Relaxed structures: Fm-3m ErAs(100) on Pnma Sb2Se3(100)

3 cells of ErAs(100) on 1 of Sb2Se3(100), with [011] along [010]; the film is strained by −1.6% and −4.4% in the plane and +0.9% along its normal. The learned potential PET-MAD placed the film on the substrate, for up to three pairs of terminations. DFT then relaxed up to 6 Å on each side of the interface, with the rest of the substrate held and the rest of the film rigid, and the same atoms of each slab alone.

The interface (15 As, 15 Er, 16 Sb and 24 Se atoms), relaxed in r2SCAN+rVV10:
70
Lattice="3.9915 0 0 0 11.6356 0 0 0 51.2" pbc="T T F"
Se 0.994 2.22 6.773
Sb 2.986 0.526 7.645
Se 2.988 5.281 7.59
Sb 0.992 4.043 8.835
Se 0.998 10.084 8.769
Sb 2.988 7.879 9.752
Se 2.992 1.492 10.023
Se 0.994 6.416 10.854
Sb 0.993 11.212 11.098
Se 2.994 9.385 11.922
Se 0.998 3.567 12.877
Sb 2.994 5.378 13.656
Se 2.994 0.633 13.868
Se 0.998 7.304 14.758
Sb 0.998 1.996 15.038
Sb 2.994 9.64 15.758
Se 2.994 4.331 16.038
Se 0.998 11.002 16.928
Sb 0.998 6.258 17.14
Se 2.994 8.068 17.919
Se 0.998 2.251 18.874
Sb 2.994 0.44 19.653
Se 2.994 5.184 19.865
Se 0.998 10.149 20.754
Sb 0.998 3.822 21.035
Sb 2.994 7.814 21.754
Se 2.994 1.487 22.035
Se 0.998 6.451 22.924
Sb 0.998 11.196 23.136
Se 2.994 9.385 23.916
Se 0.968 3.588 24.839
Sb 2.955 5.51 25.697
Se 2.966 0.68 25.876
Se 0.967 7.245 26.774
Sb 0.97 2.252 27.053
Sb 2.966 10.184 27.554
Se 2.964 4.209 27.998
Se 0.971 11.116 29.052
Sb 0.966 6.314 29.275
Se 2.962 8.028 29.864
As 0.955 1.816 32.544
As 0.955 5.682 32.519
Er 2.95 3.735 32.733
Er 2.951 7.663 32.694
As 0.955 9.599 32.678
Er 2.95 11.513 32.744
Er 0.954 1.814 35.523
As 2.95 3.762 35.535
Er 0.955 5.707 35.525
Er 0.955 9.567 35.535
As 2.95 7.627 35.566
As 2.95 11.521 35.56
As 0.955 1.82 38.425
Er 2.95 3.76 38.425
As 0.955 5.699 38.425
Er 2.95 7.638 38.425
As 0.955 9.577 38.425
Er 2.95 11.517 38.425
As 2.948 3.762 41.332
As 2.948 7.64 41.332
As 2.948 11.519 41.332
Er 0.954 1.823 41.364
Er 0.954 5.701 41.364
Er 0.954 9.58 41.364
Er 2.949 3.764 44.185
Er 2.949 7.643 44.185
Er 2.949 11.521 44.185
As 0.955 1.824 44.354
As 0.955 5.703 44.354
As 0.955 9.582 44.354

The strained slab of Fm-3m ErAs(100) alone (15 As and 15 Er atoms), relaxed in r2SCAN+rVV10:
30
Lattice="3.9915 0 0 0 11.6356 0 0 0 25.6" pbc="T T F"
As 0.953 1.788 6.949
As 0.953 5.667 6.949
As 0.953 9.546 6.949
Er 2.949 3.728 7.126
Er 2.949 7.606 7.126
Er 2.949 11.485 7.126
Er 0.953 1.788 9.898
As 2.949 3.728 9.932
Er 0.953 5.667 9.898
As 2.949 7.606 9.932
Er 0.953 9.545 9.899
As 2.949 11.485 9.932
As 0.953 1.788 12.801
Er 2.949 3.728 12.801
As 0.953 5.667 12.801
Er 2.949 7.606 12.801
As 0.953 9.545 12.801
Er 2.949 11.485 12.801
Er 0.953 1.791 15.741
As 2.947 3.73 15.709
Er 0.953 5.669 15.741
As 2.947 7.608 15.709
Er 0.953 9.548 15.741
As 2.947 11.487 15.709
Er 2.948 3.732 18.561
Er 2.948 7.611 18.561
Er 2.948 11.489 18.561
As 0.953 1.792 18.731
As 0.953 5.671 18.731
As 0.953 9.55 18.731
